Relaxed structures: I4/mmm Ba2PbO4(001) on Pm-3m BaZrO3(100)

5 cells of Ba2PbO4(001) on 5 of BaZrO3(100), with [210] along [012]; the film is strained by −2.7% and −2.7% in the plane and +2.2% along its normal. The learned potential PET-MAD placed the film on the substrate, for up to three pairs of terminations. DFT then relaxed up to 6 Å on each side of the interface, with the rest of the substrate held and the rest of the film rigid, and the same atoms of each slab alone.

The interface (55 Ba, 135 O, 15 Pb and 25 Zr atoms), relaxed in r2SCAN+rVV10:
230
Lattice="4.1947 8.3894 0 -8.3894 4.1947 0 0 0 53.76" pbc="T T F"
O -2.106 2.092 7.154
O -6.301 6.287 7.154
O -2.106 6.287 7.154
O 2.089 6.287 7.154
O -2.106 10.481 7.154
Ba -8.383 4.197 7.304
Ba -4.188 4.197 7.304
Ba 0.007 4.197 7.304
Ba -4.188 8.392 7.304
Ba 0.007 8.392 7.304
Zr -2.097 2.097 9.195
O -0.001 2.091 9.221
O -6.294 4.192 9.221
O -2.1 4.192 9.221
O 2.095 4.192 9.221
Zr -6.291 6.291 9.195
O -4.196 6.285 9.221
Zr -2.097 6.291 9.195
O -0.001 6.285 9.221
Zr 2.098 6.291 9.195
O -2.1 8.387 9.221
O 2.095 8.387 9.221
O -4.196 10.48 9.221
Zr -2.097 10.486 9.195
O -0.001 10.48 9.221
O -2.098 2.096 11.346
O -6.293 6.29 11.346
O -2.098 6.29 11.346
O 2.097 6.29 11.346
O -2.098 10.485 11.346
Ba 0 -0.001 11.369
Ba -4.195 4.194 11.369
Ba 0 4.194 11.369
Ba -4.194 8.389 11.369
Ba 0 8.389 11.369
O -4.195 2.097 13.435
Zr -2.097 2.097 13.435
O 0 2.097 13.435
O -6.292 4.195 13.435
O -2.097 4.195 13.435
O 2.097 4.195 13.435
Zr -6.292 6.292 13.435
O -4.195 6.292 13.435
Zr -2.097 6.292 13.435
O 0 6.292 13.435
Zr 2.097 6.292 13.435
O -2.097 8.389 13.435
O 2.097 8.389 13.435
O -4.195 10.487 13.435
Zr -2.097 10.487 13.435
Ba 0 0 15.533
O -2.097 2.097 15.533
Ba -4.195 4.195 15.533
Ba 0 4.195 15.533
O -6.292 6.292 15.533
O -2.097 6.292 15.533
O 2.097 6.292 15.533
Ba -4.195 8.389 15.533
Ba 0 8.389 15.533
O -2.097 10.487 15.533
O -4.195 2.097 17.63
Zr -2.097 2.097 17.63
O 0 2.097 17.63
O -6.292 4.195 17.63
O -2.097 4.195 17.63
O 2.097 4.195 17.63
Zr -6.292 6.292 17.63
O -4.195 6.292 17.63
Zr -2.097 6.292 17.63
O 0 6.292 17.63
Zr 2.097 6.292 17.63
O -2.097 8.389 17.63
O 2.097 8.389 17.63
O -4.195 10.487 17.63
Zr -2.097 10.487 17.63
Ba 0 0 19.727
O -2.097 2.097 19.727
Ba -4.195 4.195 19.727
Ba 0 4.195 19.727
O -6.292 6.292 19.727
O -2.097 6.292 19.727
O 2.097 6.292 19.727
Ba -4.195 8.389 19.727
Ba 0 8.389 19.727
O -2.097 10.487 19.727
O 0.016 6.285 21.694
O -2.143 8.396 21.696
O -0.01 2.109 21.762
O -6.27 4.168 21.816
Zr -6.303 6.263 21.846
Zr -2.092 6.302 21.752
Zr 2.072 6.306 21.833
O -4.206 10.497 21.837
Zr -2.115 10.464 21.779
Zr -2.073 2.1 21.856
O -2.12 4.201 21.863
O -4.189 6.284 21.873
O -6.282 8.393 21.871
O 2.084 8.394 21.867
O -0.005 10.459 21.857
O -1.778 6.508 23.781
Ba -4.227 4.066 23.884
O -6.457 6.246 23.902
Ba -4.318 8.473 23.865
O -2.118 10.341 23.942
O -2.04 2.086 23.999
Ba 0.062 4.112 24.003
O 2.015 6.335 24.021
Ba 0.173 8.449 24.01
Ba -0.062 0.051 24.178
O -4.16 6.266 25.339
Zr -2.158 6.33 25.627
O -2.161 4.297 25.853
Zr -2.117 10.393 25.889
O -6.216 4.114 25.982
Zr -6.095 6.247 25.999
O -6.189 8.372 25.959
O -0.033 10.499 26.037
O 0.061 2.153 26.136
O -0.091 6.313 26.08
Zr 1.975 6.253 26.143
O -4.21 10.462 26.095
Zr -2.06 2.243 26.195
O -2.313 8.31 26.196
O 2.071 8.417 26.216
O -5.31 6.296 27.927
Ba -4.23 8.823 28.231
O -2.07 2.622 28.256
Ba -4.918 3.641 28.434
O 1.702 5.914 28.358
Ba -1.18 6.305 28.627
O -1.293 9.24 28.705
Ba 0.679 2.499 28.764
O -3.652 12.276 28.836
Ba 1.9 8.503 28.893
O -3.136 4.885 30.039
O -0.341 4.442 30.373
O -2.913 7.675 30.423
O 0.119 7.301 30.647
O -5.837 8.011 30.606
Pb -2.053 3.173 30.655
Pb 1.429 5.593 30.684
O -0.775 1.501 30.838
O -6.043 5.088 30.825
Pb -4.476 6.386 30.786
Pb -1.232 9.059 30.762
O -3.713 1.949 30.934
Pb -3.65 12.264 30.873
O 2.98 6.888 31.129
O -2.476 10.61 31.422
Ba 0.863 2.693 32.704
Ba -1.473 6.056 32.706
Ba 1.735 8.6 32.722
Ba -4.895 3.553 32.797
Ba -4.185 9.269 32.759
O -2.001 3.372 32.861
O 1.238 5.433 32.901
O -4.334 6.408 32.932
O -1.112 8.731 32.924
O -7.923 4.189 33.002
O 0.936 2.678 35.312
O -4.936 3.517 35.312
O -1.581 6.034 35.312
O 1.775 8.551 35.312
O -4.097 9.39 35.312
Ba -1.999 3.102 35.523
Ba -7.872 3.941 35.523
Ba 1.357 5.619 35.523
Ba -4.516 6.458 35.523
Ba -1.16 8.975 35.523
O -0.742 1.423 37.512
O -3.674 1.845 37.508
Pb 0.936 2.68 37.51
Pb -4.936 3.519 37.51
O -0.318 4.362 37.508
O -3.259 4.779 37.512
O -6.191 5.2 37.508
Pb -1.581 6.036 37.51
O 3.037 6.878 37.508
O 0.097 7.296 37.512
O -2.835 7.717 37.508
O -5.776 8.135 37.512
Pb 1.775 8.553 37.51
Pb -4.097 9.391 37.51
O -2.42 10.652 37.512
Ba -1.999 3.102 39.496
Ba -7.871 3.94 39.496
Ba 1.357 5.618 39.496
Ba -4.515 6.457 39.496
Ba -1.16 8.974 39.496
O 0.935 2.679 39.708
O -4.937 3.518 39.708
O -1.582 6.035 39.708
O 1.774 8.551 39.708
O -4.099 9.39 39.708
O -1.999 3.104 42.073
O -7.871 3.942 42.073
O 1.357 5.62 42.073
O -4.516 6.459 42.073
O -1.16 8.976 42.073
Ba 0.932 2.679 42.278
Ba -4.941 3.518 42.278
Ba -1.585 6.035 42.278
Ba 1.771 8.552 42.278
Ba -4.102 9.39 42.278
O -0.748 1.418 44.272
O -3.681 1.847 44.281
Pb -1.999 3.1 44.264
Pb -7.872 3.939 44.264
O -0.325 4.364 44.281
O -3.265 4.774 44.272
O -6.198 5.203 44.281
Pb 1.357 5.617 44.264
Pb -4.516 6.456 44.264
O 3.03 6.881 44.281
O 0.091 7.291 44.272
O -2.842 7.72 44.281
O -5.781 8.13 44.272
Pb -1.16 8.973 44.264
O -2.426 10.647 44.272
Ba 0.94 2.678 46.247
Ba -4.933 3.517 46.247
Ba -1.577 6.034 46.247
Ba 1.779 8.551 46.247
Ba -4.094 9.39 46.247
O -2 3.098 46.423
O -7.873 3.937 46.423
O 1.356 5.615 46.423
O -4.517 6.454 46.423
O -1.161 8.971 46.423

The strained slab of I4/mmm Ba2PbO4(001) alone (30 Ba, 60 O and 15 Pb atoms), relaxed in r2SCAN+rVV10:
105
Lattice="4.1947 8.3894 0 -8.3894 4.1947 0 0 0 32" pbc="T T F"
O -2.032 2.897 7.118
O -7.902 4.054 7.116
O 1.404 5.632 7.101
O -4.676 6.425 7.073
O -0.931 8.911 7.09
Ba 0.963 2.581 7.288
Ba -4.882 3.478 7.28
Ba -1.469 6.047 7.281
Ba 1.802 8.55 7.294
Ba -4.185 9.355 7.28
O -2.827 7.695 9.047
O -2.416 10.609 9.049
O -0.295 4.311 9.133
O -3.205 4.769 9.097
Pb -4.493 6.421 9.223
Pb -1.144 8.947 9.235
Pb -1.981 3.064 9.262
Pb 1.371 5.582 9.261
O 3.052 6.841 9.255
O 0.092 7.246 9.332
O -5.748 8.108 9.284
Pb -3.656 12.295 9.262
O -0.722 1.388 9.433
O -6.159 5.147 9.354
O 0.519 10.22 9.427
Ba 0.959 2.678 11.241
Ba -4.924 3.498 11.247
Ba -1.585 6.001 11.238
Ba 1.793 8.491 11.244
Ba -4.058 9.355 11.237
O -4.401 6.428 11.422
O -1.273 8.944 11.429
O -1.964 3.197 11.453
O 1.353 5.555 11.453
O -3.62 12.183 11.455
O 0.954 2.646 13.815
O -4.919 3.485 13.815
O -1.563 6.002 13.815
O 1.792 8.519 13.815
O -4.08 9.358 13.815
Ba -1.982 3.07 14.025
Ba 1.374 5.587 14.025
Ba -4.499 6.426 14.025
Ba -1.143 8.943 14.025
Ba -3.66 12.299 14.025
O -0.725 1.391 16.015
Pb 0.954 2.648 16.012
Pb -4.919 3.487 16.012
O -0.301 4.33 16.011
O -3.242 4.747 16.015
O -6.174 5.169 16.011
Pb -1.563 6.004 16.012
O 3.055 6.846 16.011
O 0.114 7.264 16.015
O -2.818 7.685 16.011
O -5.758 8.103 16.015
Pb 1.792 8.521 16.012
Pb -4.08 9.36 16.012
O 0.538 10.202 16.011
O -2.403 10.62 16.015
Ba -1.981 3.07 17.999
Ba 1.375 5.587 17.999
Ba -4.498 6.425 17.999
Ba -1.142 8.942 17.999
Ba -3.659 12.298 17.999
O 0.952 2.647 18.211
O -4.92 3.486 18.211
O -1.564 6.003 18.211
O 1.791 8.52 18.211
O -4.081 9.358 18.211
O -1.982 3.072 20.576
O 1.374 5.588 20.576
O -4.498 6.427 20.576
O -1.143 8.944 20.576
O -3.659 12.3 20.576
Ba 0.949 2.647 20.781
Ba -4.924 3.486 20.781
Ba -1.568 6.003 20.781
Ba 1.788 8.52 20.781
Ba -4.085 9.358 20.781
O -0.731 1.386 22.775
Pb -1.982 3.068 22.767
O -0.308 4.332 22.784
O -3.247 4.742 22.775
O -6.181 5.171 22.784
Pb 1.374 5.585 22.767
Pb -4.499 6.424 22.767
O 3.047 6.849 22.784
O 0.108 7.259 22.775
O -2.825 7.688 22.784
O -5.764 8.098 22.775
Pb -1.143 8.941 22.767
O 0.531 10.205 22.784
O -2.408 10.615 22.775
Pb -3.66 12.297 22.767
Ba 0.957 2.646 24.75
Ba -4.916 3.485 24.75
Ba -1.56 6.002 24.75
Ba 1.796 8.519 24.75
Ba -4.077 9.358 24.75
O -1.983 3.066 24.926
O 1.373 5.583 24.926
O -4.5 6.422 24.926
O -1.144 8.939 24.926
O -3.661 12.295 24.926

The interface (55 Ba, 135 O, 15 Pb and 25 Zr atoms), relaxed in r2SCAN+rVV10:
230
Lattice="4.1947 8.3894 0 -8.3894 4.1947 0 0 0 53.76" pbc="T T F"
O 0.002 2.095 7.234
O -6.289 4.192 7.235
O -2.094 4.192 7.235
O -4.192 6.289 7.234
O 0.002 6.289 7.234
O -6.289 8.387 7.235
O -2.094 8.387 7.235
O 2.101 8.387 7.235
O -4.192 10.484 7.234
O 0.002 10.484 7.234
Zr -2.099 2.093 7.262
Zr -6.294 6.288 7.262
Zr -2.099 6.288 7.262
Zr 2.096 6.288 7.262
Zr -2.099 10.483 7.262
O -2.095 2.096 9.245
Ba -4.197 4.192 9.169
Ba -0.002 4.192 9.169
O -6.29 6.29 9.245
O -2.095 6.29 9.245
O 2.1 6.291 9.245
Ba -4.197 8.387 9.169
Ba -0.002 8.387 9.169
Ba 4.193 8.387 9.169
O -2.095 10.485 9.245
Zr -2.1 2.096 11.365
O 0.001 2.095 11.355
O -6.289 4.194 11.357
O -2.094 4.194 11.357
Zr -6.294 6.291 11.365
O -4.193 6.289 11.355
Zr -2.1 6.291 11.365
O 0.001 6.289 11.355
Zr 2.095 6.291 11.365
O -6.289 8.388 11.357
O -2.094 8.388 11.357
O 2.1 8.388 11.357
O -4.193 10.484 11.355
Zr -2.1 10.486 11.365
O 0.001 10.484 11.355
Ba 0 0 13.44
O -2.097 2.097 13.44
Ba -4.195 4.195 13.44
Ba 0 4.195 13.44
O -6.292 6.292 13.44
O -2.097 6.292 13.44
O 2.097 6.292 13.44
Ba -4.195 8.389 13.44
Ba 0 8.389 13.44
O -2.097 10.487 13.44
O -4.195 2.097 15.537
Zr -2.097 2.097 15.537
O 0 2.097 15.537
O -6.292 4.195 15.537
O -2.097 4.195 15.537
O 2.097 4.195 15.537
Zr -6.292 6.292 15.537
O -4.195 6.292 15.537
Zr -2.097 6.292 15.537
O 0 6.292 15.537
Zr 2.097 6.292 15.537
O -2.097 8.389 15.537
O 2.097 8.389 15.537
O -4.195 10.487 15.537
Zr -2.097 10.487 15.537
Ba 0 0 17.635
O -2.097 2.097 17.635
Ba -4.195 4.195 17.635
Ba 0 4.195 17.635
O -6.292 6.292 17.635
O -2.097 6.292 17.635
O 2.097 6.292 17.635
Ba -4.195 8.389 17.635
Ba 0 8.389 17.635
O -2.097 10.487 17.635
O -4.195 2.097 19.732
Zr -2.097 2.097 19.732
O 0 2.097 19.732
O -6.292 4.195 19.732
O -2.097 4.195 19.732
O 2.097 4.195 19.732
Zr -6.292 6.292 19.732
O -4.195 6.292 19.732
Zr -2.097 6.292 19.732
O 0 6.292 19.732
Zr 2.097 6.292 19.732
O -2.097 8.389 19.732
O 2.097 8.389 19.732
O -4.195 10.487 19.732
Zr -2.097 10.487 19.732
O -2.098 2.093 21.831
Ba -4.206 4.175 21.78
Ba 0.02 4.213 21.805
O 2.049 6.26 21.835
O -6.303 6.353 21.816
Ba -4.229 8.416 21.803
Ba 0.016 8.387 21.804
Ba 4.169 8.369 21.79
O -2.044 10.458 21.797
O -2.042 6.302 21.852
O -4.186 10.51 23.722
O -6.276 4.218 23.773
O -4.205 2.117 23.896
Zr -6.333 6.293 23.928
O -4.185 6.287 23.924
Zr -2.084 6.33 23.947
O 2.078 8.367 23.91
Zr -2.161 10.513 23.923
Zr -2.12 2.026 23.955
O -0.024 2.12 23.967
O -2.091 4.194 23.983
O 2.084 4.185 23.986
O -2.081 8.405 23.997
O 0.015 6.265 24.099
Zr 2.144 6.288 24.061
Ba -4.16 4.162 25.665
Ba -0.203 4.239 25.849
Ba -8.278 4.251 25.946
O -2.072 10.75 25.95
O -2.208 1.992 26.035
O -6.268 6.181 25.993
O 2.558 6.23 26.049
Ba -4.344 8.087 25.986
Ba -0.243 8.577 25.973
O -2.114 6.308 26.065
O -8.073 4.708 28.599
O -4.697 7.319 28.617
O -0.936 9.221 28.585
O -1.812 3.837 28.71
Ba 1.779 9.586 28.707
O 0.94 6.061 28.797
Ba -1.758 6.6 28.766
Ba -4.603 10.173 28.765
Ba -5.288 4.29 28.863
Ba 0.884 3.304 28.98
O -2.618 11.267 30.455
O -3.865 2.611 30.552
O -3.459 5.449 30.642
O 2.792 7.606 30.601
Pb -1.271 9.613 30.698
Pb -8.059 4.572 30.82
O -6.329 5.829 30.785
Pb -4.644 7.171 30.804
O -0.849 2.121 30.949
Pb -2.144 3.809 30.871
Pb 1.125 6.316 30.908
O -2.983 8.421 30.863
O -5.96 8.809 30.857
O -0.504 5.029 31.305
O -0.1 7.968 31.26
Ba 0.863 3.334 32.844
Ba -5.096 4.147 32.799
Ba 1.608 9.251 32.827
Ba -4.228 10.072 32.8
Ba -1.835 6.757 32.853
O -2.396 3.705 33.037
O -7.992 4.476 32.983
O -4.663 7.105 33.004
O -1.358 9.862 32.953
O 1.435 6.317 33.071
O 0.784 3.355 35.394
O -5.089 4.194 35.394
O -1.733 6.711 35.394
O 1.623 9.227 35.394
O -4.25 10.066 35.394
Ba -2.152 3.779 35.604
Ba -8.024 4.617 35.604
Ba 1.204 6.295 35.604
Ba -4.668 7.134 35.604
Ba -1.313 9.651 35.604
O -0.895 2.1 37.593
O -3.827 2.521 37.589
Pb 0.784 3.356 37.591
Pb -5.089 4.195 37.591
O -0.471 5.038 37.589
O -3.411 5.455 37.593
O -6.344 5.877 37.589
Pb -1.733 6.712 37.591
O 2.885 7.555 37.589
O -0.056 7.972 37.593
O -2.988 8.394 37.589
O -5.928 8.811 37.593
Pb 1.623 9.229 37.591
Pb -4.25 10.068 37.591
O -2.572 11.328 37.593
Ba -2.151 3.778 39.577
Ba -8.024 4.617 39.577
Ba 1.205 6.295 39.577
Ba -4.668 7.134 39.577
Ba -1.312 9.651 39.577
O 0.783 3.355 39.789
O -5.09 4.194 39.789
O -1.734 6.711 39.789
O 1.622 9.228 39.789
O -4.251 10.067 39.789
O -2.151 3.78 42.154
O -8.024 4.619 42.154
O 1.204 6.297 42.154
O -4.668 7.136 42.154
O -1.312 9.653 42.154
Ba 0.779 3.355 42.359
Ba -5.093 4.194 42.359
Ba -1.738 6.711 42.359
Ba 1.618 9.228 42.359
Ba -4.255 10.067 42.359
Pb -2.152 3.777 44.346
Pb -8.024 4.616 44.346
Pb 1.204 6.294 44.346
Pb -4.668 7.133 44.346
Pb -1.313 9.649 44.346
O -0.9 2.095 44.353
O -3.834 2.524 44.363
O -0.478 5.041 44.363
O -3.417 5.45 44.353
O -6.351 5.88 44.363
O 2.878 7.558 44.363
O -0.061 7.967 44.353
O -2.995 8.396 44.363
O -5.934 8.806 44.353
O -2.578 11.323 44.353
Ba 0.787 3.355 46.328
Ba -5.086 4.194 46.328
Ba -1.73 6.71 46.328
Ba 1.626 9.227 46.328
Ba -4.247 10.066 46.328
O -2.153 3.775 46.504
O -8.025 4.614 46.504
O 1.203 6.292 46.504
O -4.67 7.13 46.504
O -1.314 9.647 46.504
